Relaxed structures from a DFT study of one Zn atom on free-standing monolayer h-BN with a single B vacancy whose 3 rim atoms are replaced by O

They can include metastable forms and reference structures, such as a clean host or a free molecule. Learned potentials proposed many of the starting structures, and made any amorphous part.

A slab (B35N33O3Zn), relaxed in r2SCAN+rVV10:
72
Lattice="14.9964 0 0 -7.4982 12.9873 0 0 0 14" pbc="T T F"
N 2.445 1.406 5.629
N 9.995 1.427 5.647
N 12.523 1.406 5.622
O -0.014 1.529 5.6
B 3.71 2.136 5.645
B 11.259 2.136 5.64
B -1.233 2.161 5.619
B 1.204 2.161 5.621
N -1.264 3.602 5.638
N 1.236 3.602 5.638
N 3.728 3.584 5.649
N 11.241 3.584 5.648
B -0.014 4.323 5.646
B 2.486 4.317 5.649
N 6.239 7.933 5.644
B 4.983 8.642 5.644
B 7.484 8.673 5.641
N -5.006 10.082 5.647
N 4.977 10.082 5.632
N 7.484 10.133 5.626
B -6.238 10.83 5.626
B 3.728 10.804 5.64
B 6.21 10.83 5.618
O -6.176 12.201 5.609
N -3.756 12.247 5.648
N 3.728 12.247 5.633
O 6.148 12.201 5.601
B -5.02 12.941 5.628
B 4.991 12.941 5.617
B 2.483 12.972 5.647
N 4.973 1.427 5.654
N 7.484 1.43 5.66
B 6.229 2.149 5.658
B 8.74 2.149 5.656
N 6.232 3.592 5.657
N 8.736 3.592 5.657
B 4.981 4.31 5.654
B 7.484 4.315 5.657
B 9.987 4.31 5.656
B 12.482 4.317 5.651
N -2.515 5.759 5.664
N -0.014 5.762 5.661
N 2.486 5.759 5.657
N 4.986 5.757 5.654
N 7.484 5.76 5.655
N 9.983 5.757 5.66
B -1.265 6.481 5.668
B 1.237 6.481 5.663
B 3.736 6.479 5.656
B 6.236 6.485 5.652
B 8.732 6.485 5.657
B 11.232 6.479 5.665
N -3.763 7.921 5.668
N -1.264 7.922 5.676
N 1.235 7.922 5.669
N 3.735 7.921 5.654
N 8.729 7.933 5.651
B -2.513 8.642 5.673
B -0.014 8.644 5.674
B 2.485 8.642 5.66
B 9.985 8.642 5.657
N -2.509 10.084 5.671
N -0.014 10.087 5.674
N 2.481 10.084 5.656
B -3.756 10.804 5.657
B -1.262 10.809 5.673
B 1.234 10.809 5.664
N -1.262 12.252 5.668
N 1.234 12.252 5.66
B -2.512 12.972 5.658
B -0.014 12.974 5.664
Zn 14.982 0.002 8.4
